Relaxed surfaces of La2Ga4O9 (Pbam)

Miller indices refer to the conventional cell with roughly a = 7.8 Å, b = 8.8 Å, c = 6.0 Å. A slab's termination, or an adsorbate's site, needn't be the most stable one. Unless it was free, the lattice is the bulk crystal's, which may come from another functional.

A (100) slab (32 Ga, 16 La and 72 O atoms), relaxed in r2SCAN with the first 54 atoms held:
120
Lattice="8.6924 0 0 0 11.7504 0 0 0 31.1321" pbc="T T F"
O 2.431 1.41 12.484
O 2.431 4.465 12.484
O 2.431 7.285 12.484
O 2.431 10.34 12.484
Ga 1.44 2.938 12.78
O 4.992 2.938 12.816
Ga 1.44 8.813 12.78
O 4.992 8.813 12.816
O 4.775 0 12.944
La 7.11 0 12.871
O 4.775 5.875 12.944
La 7.11 5.875 12.871
O 0.429 0 14.315
O 0.429 5.875 14.315
La 2.764 0 14.388
O 0.646 2.938 14.444
La 2.764 5.875 14.388
O 0.646 8.813 14.444
Ga 5.786 2.938 14.479
Ga 5.786 8.813 14.479
O 6.777 1.41 14.776
O 6.777 4.465 14.776
O 6.777 7.285 14.776
O 6.777 10.34 14.776
Ga 0 1.504 15.566
O 4.346 2.938 15.566
Ga 0 4.371 15.566
Ga 0 7.379 15.566
O 4.346 8.813 15.566
Ga 0 10.247 15.566
O 1.915 1.41 16.357
O 1.915 4.465 16.357
O 1.915 7.285 16.357
O 1.915 10.34 16.357
La 5.928 0 16.744
Ga 2.907 2.938 16.653
O 8.046 2.938 16.689
La 5.928 5.875 16.744
Ga 2.907 8.813 16.653
O 8.046 8.813 16.689
O 8.263 0 16.817
O 8.263 5.875 16.817
O 3.917 0 18.188
O 3.917 5.875 18.188
La 1.582 0 18.262
O 3.7 2.938 18.317
La 1.582 5.875 18.262
O 3.7 8.813 18.317
Ga 7.253 2.938 18.352
Ga 7.253 8.813 18.352
O 6.262 1.41 18.649
O 6.262 4.465 18.649
O 6.262 7.285 18.649
O 6.262 10.34 18.649
O 7.2 6.431 7.757
O 5.14 2.431 8.251
Ga 8.168 7.718 8.429
O 2.073 1.322 8.5
O 2.047 3.861 8.474
Ga 0.647 2.508 8.619
O 1.879 10.062 8.723
Ga 3.418 2.559 8.782
La 5.896 4.961 8.766
O 7.947 3.695 8.927
O 7.507 9.292 8.906
La 6.033 0.248 9.131
O 1.133 7.237 9.156
O 8.275 1.161 9.496
Ga 2.333 8.57 9.484
La 1.691 5.159 10.329
La 1.533 11.544 10.308
O 3.944 0.06 10.432
O 3.971 5.812 10.39
O 3.828 8.715 10.464
Ga 7.371 2.867 10.585
O 3.652 2.986 10.587
Ga 7.188 8.965 10.734
O 6.294 4.395 10.963
O 6.472 7.303 11.01
O 6.17 10.469 10.981
O 6.245 1.483 11.064
O 0.2 3.38 11.493
O 0.099 9.409 11.573
Ga 4.274 1.512 11.738
Ga 4.418 4.37 11.723
Ga 4.403 7.32 11.655
Ga 4.319 10.278 11.722
Ga 4.373 1.473 19.41
Ga 4.275 7.38 19.409
Ga 4.419 10.238 19.394
Ga 4.29 4.43 19.477
O 8.594 2.342 19.559
O 8.493 8.371 19.639
O 2.22 4.447 20.122
O 2.448 10.267 20.068
O 2.523 1.282 20.151
O 2.399 7.355 20.169
Ga 1.505 2.786 20.399
O 5.04 8.765 20.545
Ga 1.322 8.883 20.547
O 4.865 3.035 20.668
O 4.721 5.939 20.742
O 4.748 11.69 20.7
La 7.159 0.207 20.824
La 7.001 6.591 20.803
Ga 6.36 3.18 21.648
O 0.417 10.589 21.636
O 7.559 4.514 21.976
La 2.659 11.502 22.001
O 1.186 2.458 22.226
O 0.745 8.055 22.205
O 6.813 1.689 22.409
La 2.796 6.789 22.366
Ga 5.275 9.192 22.35
Ga 8.045 9.242 22.513
O 6.62 10.428 22.632
Ga 0.525 4.033 22.703
O 6.645 7.889 22.658
O 3.553 9.319 22.881
O 1.492 5.319 23.375

A (010) slab (24 Ga, 12 La and 54 O atoms), relaxed in r2SCAN with the first 38 atoms held:
90
Lattice="5.8752 0 0 0 7.7461 0 0 0 42.8996" pbc="T T F"
Ga 2.938 1.087 16.37
La 0 6.568 16.512
O 1.41 4.664 16.846
O 4.465 4.664 16.846
O 1.41 0.791 17.361
O 4.465 0.791 17.361
La 0 2.695 17.695
Ga 2.938 4.96 17.837
O 2.938 6.624 18.63
O 0 6.495 18.848
Ga 1.504 0 19.277
Ga 4.371 0 19.277
O 2.938 3.873 19.277
O 0 1.251 19.706
O 2.938 1.122 19.923
Ga 2.938 2.786 20.716
La 0 5.051 20.859
O 1.41 6.956 21.192
O 4.465 6.956 21.192
O 1.41 3.083 21.707
O 4.465 3.083 21.707
La 0 1.178 22.041
Ga 2.938 6.659 22.183
O 2.938 4.996 22.977
O 0 5.124 23.194
O 2.938 0 23.623
Ga 1.504 3.873 23.623
Ga 4.371 3.873 23.623
O 0 2.622 24.052
O 2.938 2.751 24.269
Ga 2.938 1.087 25.062
La 0 6.568 25.205
O 1.41 4.664 25.538
O 4.465 4.664 25.538
O 1.41 0.791 26.054
O 4.465 0.791 26.054
La 0 2.695 26.387
Ga 2.938 4.96 26.53
La 0 5.987 7.889
O 1.523 4.672 8.349
O 4.352 4.672 8.349
Ga 2.938 5.084 9.385
O 2.938 7.004 9.729
O 0 6.655 10.104
Ga 1.494 0.072 10.767
Ga 4.382 0.072 10.767
O 0 1.257 11.036
O 2.938 4.523 11.119
O 2.938 1.323 11.164
Ga 2.938 2.948 12.039
La 0 4.955 12.059
O 1.427 6.966 12.493
O 4.448 6.966 12.493
O 1.396 3.083 13.051
O 4.479 3.083 13.051
La 0 1.205 13.396
Ga 2.938 6.623 13.504
O 2.938 4.995 14.32
O 0 5.128 14.457
O 2.938 0.007 14.917
Ga 1.496 3.885 14.935
Ga 4.379 3.885 14.935
O 0 2.63 15.379
O 2.938 2.752 15.584
O 2.938 6.625 27.316
O 0 6.503 27.52
Ga 1.496 0.011 27.965
Ga 4.379 0.011 27.965
O 2.938 3.88 27.982
O 0 1.255 28.442
O 2.938 1.122 28.579
Ga 2.938 2.75 29.395
La 0 5.078 29.503
O 1.396 6.956 29.849
O 4.479 6.956 29.849
O 1.427 3.093 30.406
O 4.448 3.093 30.406
La 0 1.082 30.841
Ga 2.938 6.821 30.86
O 2.938 5.196 31.735
O 2.938 0.65 31.781
O 0 5.13 31.863
Ga 1.494 3.946 32.133
Ga 4.382 3.946 32.133
O 0 2.782 32.796
O 2.938 3.131 33.171
Ga 2.938 1.211 33.515
O 1.523 0.799 34.55
O 4.352 0.799 34.55
La 0 2.114 35.011

A (101) slab (40 Ga, 20 La and 90 O atoms), relaxed in r2SCAN with the first 58 atoms held:
150
Lattice="8.6924 0 0 0 9.7221 0 0 0 38.9896" pbc="T T F"
O 4.775 5.012 15.228
O 6.777 7.323 15.245
Ga 2.907 0.02 15.327
O 8.046 0.048 15.306
O 6.262 2.533 15.338
La 7.11 4.953 15.272
O 4.346 8.876 15.984
O 2.431 5.497 16.63
Ga 5.786 8.01 16.641
O 1.915 0.707 16.723
O 3.917 3.019 16.74
La 1.582 3.077 16.696
O 0.646 7.982 16.662
Ga 0 0.021 17.126
Ga 4.346 4.924 17.182
La 5.928 1.868 17.613
O 8.263 1.926 17.569
O 6.262 4.237 17.585
O 4.992 6.685 17.646
Ga 1.44 6.657 17.668
O 6.777 9.17 17.679
O 0 5.79 18.325
O 1.915 2.411 18.97
O 3.7 4.896 19.003
Ga 7.253 4.924 18.982
La 2.764 9.713 19.036
O 2.431 7.343 19.064
O 0.429 9.655 19.08
Ga 0 1.838 19.523
Ga 4.346 6.657 19.467
O 6.777 1.152 19.926
O 4.775 8.562 19.909
Ga 2.907 3.571 20.008
O 8.046 3.599 19.987
O 6.262 6.084 20.019
La 7.11 8.504 19.953
O 4.346 2.705 20.665
O 0.646 1.81 21.343
Ga 5.786 1.838 21.322
O 2.431 9.048 21.311
O 1.915 4.258 21.404
La 1.582 6.627 21.377
O 3.917 6.569 21.421
Ga 0 3.571 21.807
Ga 4.346 8.474 21.863
O 8.263 5.476 22.25
Ga 1.44 0.485 22.349
O 4.992 0.513 22.327
La 5.928 5.418 22.294
O 6.262 7.788 22.266
O 6.777 2.998 22.36
O 0 9.341 23.006
O 2.431 1.172 23.745
La 2.764 3.542 23.717
O 1.915 5.962 23.651
O 3.7 8.447 23.684
Ga 7.253 8.475 23.663
O 0.429 3.483 23.761
O 3.839 8.597 7.284
O 6.527 6.908 7.911
La 6.218 4.443 8.014
O 6.054 2.319 8.083
O 0.721 8.026 8.084
O 8.428 4.988 8.263
Ga 5.204 8.028 8.311
Ga 2.431 8.329 8.403
Ga 8.243 6.812 8.667
O 3.693 7.376 9.599
O 0.268 2.682 9.717
O 5.838 9.076 9.705
La 2.529 2.402 9.84
O 2.456 9.682 9.756
O 2.346 4.749 9.869
La 6.843 1.657 9.982
Ga 0.37 4.549 10.042
O 6.158 4.028 10.292
O 8.354 6.333 10.473
Ga 4.184 9.366 10.462
O 4.526 1.511 10.822
Ga 3.049 6.129 10.84
O 1.869 1.805 12.016
O 0.531 4.387 11.976
Ga 5.685 4.603 11.954
O 1.872 6.862 12.048
O 4.416 5.969 12.071
La 1.47 9.217 12.107
O 4.007 9.105 12.283
Ga 0.027 6.177 12.404
Ga 4.686 1.347 12.696
O 6.497 0.736 12.873
O 6.895 5.621 12.926
O 8.233 8.079 12.873
O 5.028 3.211 12.97
La 5.968 7.913 13.028
Ga 1.29 3.152 13.115
O 3.732 1.357 14.31
O 2.53 3.839 14.298
La 2.811 6.186 14.337
O 1.886 8.607 14.309
Ga 7.382 1.477 14.353
O 0.03 2.759 14.401
O 0.444 6.131 14.394
Ga 4.342 3.151 14.796
Ga 0.016 7.986 14.861
Ga 4.362 0.509 24.129
Ga 8.688 5.344 24.194
O 4.79 2.364 24.596
O 4.377 5.736 24.589
Ga 3.036 7.018 24.636
La 7.157 2.309 24.653
O 6.876 4.656 24.692
O 8.078 7.138 24.68
O 6.232 9.61 24.68
Ga 5.636 5.342 25.875
La 1.622 0.582 25.962
O 0.681 5.284 26.019
O 3.886 0.416 26.116
O 2.548 2.874 26.064
O 2.151 7.759 26.117
Ga 0.34 7.148 26.294
Ga 4.373 2.318 26.586
O 8.353 9.112 26.707
O 6.219 1.633 26.942
O 0.07 2.526 26.919
La 5.816 9 26.883
Ga 1.339 3.892 27.036
O 4.877 4.108 27.013
O 6.215 6.689 26.974
Ga 7.395 2.366 28.149
O 0.179 6.984 28.167
O 4.008 2.162 28.517
Ga 8.53 8.851 28.527
O 1.812 4.467 28.698
Ga 4.716 3.946 28.948
La 2.496 6.838 29.007
O 6.692 3.746 29.121
La 6.875 6.093 29.149
O 6.802 8.535 29.234
O 4.614 5.813 29.273
O 1.492 9.141 29.284
O 8.039 1.119 29.391
Ga 3.897 1.683 30.323
Ga 6.777 0.166 30.587
Ga 0.858 0.467 30.678
O 4.082 3.507 30.727
O 5.067 0.469 30.906
O 1.708 6.176 30.907
La 1.872 4.052 30.976
O 2.181 1.587 31.079
O 8.185 9.62 31.706

A (201) slab (32 Ga, 16 La and 72 O atoms), relaxed in r2SCAN+rVV10 with the first 44 atoms held:
120
Lattice="8.6525 0 0 0 14.0279 0 0 0 28.3124" pbc="T T F"
La 1.557 2.136 11.898
La 2.769 9.15 11.898
O 3.89 2.082 11.98
O 0.437 9.096 11.98
O 6.226 3.504 12.368
O 6.752 10.518 12.368
O 0 5.217 12.545
O 4.326 12.23 12.545
O 2.426 6.929 12.722
O 1.9 13.943 12.722
O 8.216 1.337 13.11
O 4.763 8.351 13.11
La 5.884 1.283 13.192
La 7.095 8.297 13.192
Ga 4.326 6.413 13.333
Ga 0 13.427 13.333
O 3.675 4.604 13.476
Ga 7.211 4.62 13.452
O 0.651 11.618 13.476
Ga 5.768 11.633 13.452
O 6.226 6.055 14.049
O 6.752 13.069 14.049
O 1.9 2.256 14.264
O 2.426 9.27 14.264
O 8.001 3.708 14.836
O 4.978 10.722 14.836
Ga 2.885 3.692 14.861
Ga 1.441 10.706 14.861
Ga 0 1.898 14.979
Ga 4.326 8.912 14.979
La 2.769 0.014 15.12
La 1.557 7.028 15.12
O 3.89 6.974 15.202
O 0.437 13.988 15.202
O 6.752 1.382 15.59
O 6.226 8.396 15.59
O 4.326 3.095 15.767
O 0 10.109 15.767
O 1.9 4.807 15.944
O 2.426 11.821 15.944
O 8.216 6.23 16.332
O 4.763 13.244 16.332
La 5.884 6.176 16.414
La 7.095 13.19 16.414
O 3.095 6.251 7.94
O 1.232 13.265 7.94
O 4.767 0.8 8.369
O 8.211 7.814 8.369
La 2.64 4.198 8.619
La 1.686 11.212 8.619
O 0.28 4.36 8.66
O 4.046 11.374 8.66
Ga 8.363 6.092 8.843
Ga 4.616 13.106 8.843
Ga 1.581 0.495 9.098
Ga 2.746 7.509 9.098
O 6.666 5.574 9.441
O 6.313 12.588 9.441
O 2.445 2.03 9.468
O 1.882 9.044 9.468
O 4.787 3.423 9.845
O 8.191 10.437 9.845
O 8.645 1.098 9.922
O 4.334 8.112 9.922
Ga 4.295 1.549 10.032
La 7.079 3.296 9.962
Ga 0.032 8.563 10.032
La 5.899 10.31 9.962
O 1.15 6.682 10.149
O 3.176 13.696 10.149
Ga 5.656 6.836 10.289
Ga 7.323 13.85 10.289
O 6.077 1.079 10.846
O 6.901 8.093 10.846
O 2.441 4.298 11.03
O 1.886 11.312 11.03
O 4.836 5.839 11.581
O 8.143 12.853 11.581
Ga 4.321 3.994 11.733
Ga 1.516 5.729 11.705
Ga 0.005 11.008 11.733
Ga 2.81 12.743 11.705
Ga 5.843 2.582 16.607
Ga 8.648 4.317 16.579
Ga 7.136 9.596 16.607
Ga 4.331 11.331 16.579
O 0.51 2.472 16.732
O 3.817 9.486 16.732
O 6.767 4.013 17.282
O 6.212 11.027 17.282
O 2.575 0.219 17.467
O 1.751 7.233 17.467
Ga 1.33 1.475 18.023
Ga 2.997 8.489 18.023
O 5.476 1.629 18.163
O 7.503 8.643 18.163
Ga 8.621 6.763 18.28
Ga 4.358 13.777 18.28
O 0.007 0.2 18.39
La 2.753 5.015 18.35
O 4.319 7.213 18.39
La 1.573 12.029 18.35
O 0.461 4.889 18.467
O 3.865 11.903 18.467
O 6.771 6.281 18.844
O 6.208 13.295 18.844
O 2.34 2.737 18.871
O 1.987 9.751 18.871
Ga 7.072 0.802 19.214
Ga 5.907 7.816 19.214
Ga 4.036 2.22 19.469
Ga 0.29 9.234 19.469
O 4.606 3.951 19.653
La 6.966 4.113 19.694
O 8.372 10.965 19.653
La 6.013 11.127 19.694
O 3.885 0.497 19.944
O 0.441 7.511 19.944
O 7.421 2.06 20.372
O 5.558 9.074 20.372

A (111) slab (24 Ga, 12 La and 54 O atoms), relaxed in r2SCAN+rVV10 with the first 36 atoms held:
90
Lattice="9.6872 0 0 3.5422 9.8302 0 0 0 29.1431" pbc="T T F"
O 6.559 0.273 12.234
O 9.432 7.188 12.265
La 7.064 7.507 12.393
La 1.684 1.082 12.643
O 9.003 1.401 12.772
O 11.876 8.316 12.802
O 4.083 1.817 13.11
Ga 3.509 7.145 13.31
O 5.262 4.548 13.421
Ga 3.508 3.753 13.523
Ga 10.122 8.668 13.523
O 1.606 3.162 13.698
La 10.137 5.334 13.872
O 2.818 5.618 14.068
O 8.22 8.846 14.112
O 7.738 6.128 14.229
Ga 8.311 1.607 14.465
O 7.446 3.187 14.572
O 4.374 8.102 14.572
Ga 6.582 4.768 14.678
O 7.155 0.247 14.914
O 10.215 7.359 15.031
O 2.388 0.757 15.075
La 4.756 1.041 15.271
O 3.6 3.212 15.445
Ga 1.698 2.622 15.62
Ga 8.313 7.537 15.62
O 9.631 1.827 15.722
Ga 5.238 9.06 15.833
O 10.81 4.558 16.033
O 6.559 7.888 16.341
O 5.89 4.973 16.371
La 3.522 5.293 16.5
La 11.371 8.697 16.75
O 8.334 6.102 16.909
O 9.003 9.017 16.879
O 4.219 0.979 8.621
O 5.018 9.567 8.609
La 4.609 3.13 8.67
O 2.798 4.374 8.922
O 5.599 5.288 9.114
O 8.959 6.151 9.206
Ga 6.759 9.548 9.395
Ga 7.226 6.009 9.573
La 4.112 7.304 9.638
Ga 0.453 0.763 9.687
O 8.322 1.01 9.94
O 6.598 7.738 9.86
O 11.474 7.756 10.149
O 1.097 2.294 10.529
Ga 1.978 3.965 10.47
Ga 10.068 6.625 10.596
O 5.795 2.781 10.837
O 4.018 9.305 11.08
O 3.595 0.114 11.211
La 8.265 2.962 11.283
O 10.317 4.868 11.303
O 7.114 5.222 11.341
Ga 11.716 9.37 11.264
O 3.474 4.044 11.582
Ga 5.277 4.706 11.561
Ga 5.061 1.231 11.681
O 4.653 6.643 11.83
O 4.095 9.562 17.313
Ga 9.832 5.143 17.462
Ga 9.616 1.669 17.583
O 1.731 2.331 17.561
O 7.779 1.153 17.802
O 4.576 1.507 17.84
La 6.628 3.412 17.86
O 11.298 6.261 17.932
Ga 6.719 6.835 17.88
O 4.73 6.9 18.063
O 9.098 3.594 18.306
Ga 8.367 9.58 18.547
O 4.108 4.081 18.614
Ga 3.228 2.409 18.673
O 6.961 8.449 18.994
O 6.571 5.364 19.203
O 11.837 8.467 19.283
Ga 4.753 5.612 19.456
La 4.635 8.901 19.505
Ga 7.667 0.366 19.57
Ga 11.676 6.657 19.748
O 5.934 0.224 19.937
O 9.294 1.087 20.029
O 2.407 2.001 20.221
La 10.284 3.244 20.473
O 10.674 5.396 20.522
O 3.73 6.638 20.534

A (021) slab (24 Ga, 12 La and 54 O atoms), relaxed in r2SCAN+rVV10 with the first 34 atoms held:
90
Lattice="7.7154 0 0 0 14.5644 0 0 0 28.3181" pbc="T T F"
O 6.463 4.881 12.068
O 5.11 12.163 12.068
O 1.252 5.4 12.77
O 2.606 12.682 12.77
Ga 4.943 1.928 13
Ga 6.63 9.21 13
O 4.652 0.114 13.115
O 6.921 7.396 13.115
Ga 0 3.937 13.308
Ga 3.858 11.219 13.308
O 0.794 0.427 13.538
O 3.064 7.709 13.538
O 6.601 2.397 13.635
O 4.972 9.68 13.635
La 5.012 6.066 13.672
La 6.561 13.348 13.672
O 3.858 2.784 14.159
O 0 10.067 14.159
La 1.154 6.785 14.646
La 2.704 14.067 14.646
O 1.114 3.171 14.683
O 2.743 10.453 14.683
O 6.921 5.142 14.78
O 4.652 12.424 14.78
Ga 0 1.632 15.01
Ga 3.858 8.914 15.01
O 3.064 5.454 15.203
O 0.794 12.737 15.203
Ga 2.772 3.641 15.319
Ga 1.085 10.923 15.319
O 6.463 0.169 15.548
O 5.11 7.451 15.548
O 1.252 0.688 16.25
O 2.606 7.97 16.25
O 2.93 2.566 9.202
O 0.928 9.848 9.202
O 5.807 1.242 9.332
O 5.766 8.524 9.332
O 4.788 5.043 9.476
O 6.785 12.325 9.476
Ga 3.92 1.213 9.899
Ga 5.309 6.774 9.863
Ga 7.653 8.496 9.899
Ga 6.264 14.056 9.863
O 7.212 6.508 9.965
O 4.361 13.79 9.965
La 6.423 3.48 10.082
La 5.15 10.762 10.082
La 2.849 4.12 10.673
La 1.008 11.402 10.673
O 2.627 0.55 11.215
O 1.231 7.832 11.215
O 4.611 2.613 11.324
O 4.181 7 11.3
O 6.962 9.895 11.324
O 7.392 14.282 11.3
O 0.685 2.857 11.471
O 3.173 10.139 11.471
Ga 0.049 6.37 11.743
Ga 3.809 13.652 11.743
Ga 0.924 1.024 11.802
Ga 2.934 8.307 11.802
Ga 6.792 4.544 16.517
Ga 4.781 11.826 16.517
Ga 3.907 6.481 16.575
Ga 7.667 13.763 16.575
O 7.031 2.712 16.847
O 4.543 9.994 16.847
O 3.104 2.956 16.994
O 0.324 5.851 17.018
O 0.754 10.238 16.994
O 3.534 13.133 17.018
O 5.089 5.019 17.103
O 6.485 12.301 17.103
La 4.866 1.449 17.645
La 6.707 8.731 17.645
La 1.292 2.089 18.236
La 2.565 9.371 18.236
Ga 3.796 4.355 18.419
O 3.354 6.343 18.353
Ga 0.062 11.637 18.419
O 0.503 13.625 18.353
Ga 1.451 6.077 18.455
Ga 2.407 13.359 18.455
O 2.927 0.526 18.842
O 0.93 7.808 18.842
O 1.909 4.327 18.986
O 1.949 11.609 18.986
O 4.786 3.002 19.116
O 6.787 10.285 19.116

A (010) slab (16 Ga, 8 La and 36 O atoms), relaxed in r2SCAN+rVV10 with the first 36 atoms held:
60
Lattice="5.8578 0 0 0 7.7154 0 0 0 34.1563" pbc="T T F"
La 0 5.012 12.146
O 1.401 6.921 12.489
O 4.456 6.921 12.489
O 1.401 3.064 13.015
O 4.456 3.064 13.015
La 0 1.154 13.358
Ga 2.929 6.63 13.474
O 2.929 4.972 14.264
O 0 5.11 14.479
O 2.929 0 14.915
Ga 1.496 3.858 14.915
Ga 4.362 3.858 14.915
O 0 2.606 15.352
O 2.929 2.743 15.566
Ga 2.929 1.085 16.356
La 0 6.561 16.472
O 1.401 4.652 16.815
O 4.456 4.652 16.815
O 1.401 0.794 17.341
O 4.456 0.794 17.341
La 0 2.704 17.684
Ga 2.929 4.943 17.8
O 2.929 6.601 18.59
O 0 6.463 18.805
Ga 1.496 0 19.241
Ga 4.362 0 19.241
O 2.929 3.858 19.241
O 0 1.252 19.678
O 2.929 1.114 19.893
Ga 2.929 2.772 20.683
La 0 5.012 20.799
O 1.401 6.921 21.141
O 4.456 6.921 21.141
O 1.401 3.064 21.667
O 4.456 3.064 21.667
La 0 1.154 22.01
La 0 5.945 7.874
O 1.521 4.629 8.322
O 4.337 4.629 8.322
Ga 2.929 5.039 9.364
O 2.929 6.969 9.702
O 0 6.625 10.088
Ga 1.487 0.066 10.729
Ga 4.371 0.066 10.729
O 0 1.247 11.014
O 2.929 4.529 11.105
O 2.929 1.294 11.167
Ga 2.929 2.947 12.007
Ga 2.929 6.805 22.149
O 2.929 5.152 22.989
O 2.929 0.671 23.051
O 0 5.104 23.142
Ga 1.487 3.924 23.427
Ga 4.371 3.924 23.427
O 0 2.767 24.069
O 2.929 3.111 24.455
Ga 2.929 1.182 24.792
O 1.521 0.771 25.834
O 4.337 0.771 25.834
La 0 2.087 26.283

A (201) slab (48 Ga, 24 La and 108 O atoms), relaxed in r2SCAN+rVV10 with the first 60 atoms held:
180
Lattice="8.6525 0 0 0 14.0279 0 0 0 34.756" pbc="T T F"
O 1.9 2.256 14.264
O 2.426 9.27 14.264
O 8.001 3.708 14.836
O 4.978 10.722 14.836
Ga 2.885 3.692 14.861
Ga 1.441 10.706 14.861
Ga 0 1.898 14.979
Ga 4.326 8.912 14.979
La 2.769 0.014 15.12
La 1.557 7.028 15.12
O 3.89 6.974 15.202
O 0.437 13.988 15.202
O 6.752 1.382 15.59
O 6.226 8.396 15.59
O 4.326 3.095 15.767
O 0 10.109 15.767
O 1.9 4.807 15.944
O 2.426 11.821 15.944
O 8.216 6.23 16.332
O 4.763 13.244 16.332
La 5.884 6.176 16.414
La 7.095 13.19 16.414
Ga 0 4.291 16.555
Ga 4.326 11.305 16.555
O 0.651 2.482 16.698
Ga 5.768 2.498 16.674
O 3.675 9.496 16.698
Ga 7.211 9.512 16.674
O 6.752 3.934 17.271
O 6.226 10.948 17.271
O 2.426 0.134 17.485
O 1.9 7.148 17.485
Ga 1.441 1.57 18.082
O 4.978 1.586 18.058
Ga 2.885 8.584 18.082
O 8.001 8.6 18.058
Ga 0 6.79 18.201
Ga 4.326 13.804 18.201
La 2.769 4.906 18.342
La 1.557 11.92 18.342
O 0.437 4.852 18.424
O 3.89 11.866 18.424
O 6.752 6.274 18.812
O 6.226 13.288 18.812
O 0 0.973 18.989
O 4.326 7.987 18.989
O 2.426 2.686 19.166
O 1.9 9.7 19.166
O 4.763 4.108 19.554
La 7.095 4.054 19.636
La 5.884 11.068 19.636
O 8.216 11.122 19.554
Ga 4.326 2.17 19.777
Ga 0 9.184 19.777
O 3.675 0.36 19.92
Ga 7.211 0.376 19.895
O 0.651 7.374 19.92
Ga 5.768 7.39 19.895
O 6.226 1.812 20.492
O 6.752 8.826 20.492
O 3.012 6.354 7.885
O 1.314 13.368 7.885
O 4.773 0.943 8.378
O 0.213 4.546 8.354
O 8.205 7.957 8.378
O 4.113 11.559 8.354
Ga 8.36 6.238 8.794
Ga 4.619 13.252 8.794
La 2.456 4.496 8.946
La 1.87 11.51 8.946
Ga 1.639 0.66 8.988
Ga 2.687 7.674 8.988
O 2.515 2.179 9.436
O 1.812 9.193 9.436
O 6.785 5.699 9.621
O 6.193 12.713 9.621
O 0.044 1.162 9.854
La 7.327 3.404 9.909
O 4.837 3.637 9.897
O 4.282 8.176 9.854
La 5.652 10.418 9.909
O 8.142 10.651 9.897
Ga 4.403 1.794 9.974
Ga 8.575 8.808 9.974
O 1.293 6.642 10.126
O 3.034 13.656 10.126
Ga 5.62 6.931 10.304
Ga 7.359 13.945 10.304
O 6.184 1.254 10.821
O 6.794 8.268 10.821
O 0.964 4.128 11.184
O 3.362 11.142 11.184
O 4.685 5.898 11.515
O 8.294 12.912 11.515
Ga 4.672 4.01 11.799
Ga 1.175 5.834 11.818
Ga 8.306 11.024 11.799
Ga 3.151 12.848 11.818
La 1.585 1.988 11.912
O 3.973 2.168 11.886
La 2.742 9.002 11.912
O 0.353 9.182 11.886
O 6.493 3.66 12.282
O 6.485 10.674 12.282
O 2.39 6.779 12.821
O 1.936 13.793 12.821
O 8.461 6.156 13.017
O 4.518 13.17 13.017
O 8.226 1.29 13.127
O 4.753 8.304 13.127
La 5.907 1.259 13.199
La 7.072 8.273 13.199
O 3.655 4.493 13.365
Ga 4.251 6.363 13.354
O 0.671 11.507 13.365
Ga 0.076 13.377 13.354
Ga 7.312 4.77 13.507
Ga 5.667 11.784 13.507
O 6.053 5.983 14.061
O 6.926 12.997 14.061
O 2.6 5.099 20.695
O 1.726 12.112 20.695
Ga 1.341 6.311 21.249
Ga 2.985 13.325 21.249
Ga 4.402 4.718 21.402
O 4.997 6.589 21.391
Ga 8.577 11.732 21.402
O 7.982 13.603 21.391
La 1.581 2.808 21.557
O 3.9 2.778 21.629
O 0.426 9.792 21.629
La 2.746 9.822 21.557
O 0.191 4.926 21.739
O 4.135 11.939 21.739
O 6.262 4.303 21.935
O 6.717 11.317 21.935
O 2.167 0.408 22.474
O 2.159 7.422 22.474
La 5.911 2.08 22.844
La 7.068 9.094 22.844
O 8.299 1.9 22.87
Ga 7.477 5.248 22.938
O 4.679 8.914 22.87
Ga 5.502 12.262 22.938
Ga 0.346 0.058 22.957
Ga 3.98 7.072 22.957
O 3.967 5.183 23.241
O 0.359 12.197 23.241
O 7.688 6.954 23.572
O 5.29 13.968 23.572
O 1.858 2.814 23.935
O 2.468 9.828 23.935
Ga 3.033 4.151 24.452
Ga 1.294 11.165 24.452
O 7.36 4.44 24.63
O 5.619 11.454 24.63
La 3.001 0.664 24.847
Ga 0.077 2.274 24.782
La 1.325 7.678 24.847
Ga 4.249 9.288 24.782
O 0.511 0.431 24.859
O 4.37 2.905 24.902
O 3.816 7.445 24.859
O 8.608 9.919 24.902
O 1.867 5.383 25.135
O 2.459 12.397 25.135
O 6.841 1.889 25.32
O 6.138 8.903 25.32
Ga 5.965 3.407 25.768
La 6.196 6.586 25.81
Ga 7.014 10.421 25.768
La 6.782 13.6 25.81
Ga 0.292 4.843 25.962
Ga 4.034 11.857 25.962
O 0.447 3.125 26.378
O 8.439 6.536 26.402
O 3.879 10.139 26.378
O 4.54 13.55 26.402
O 5.64 4.728 26.871
O 7.338 11.741 26.871
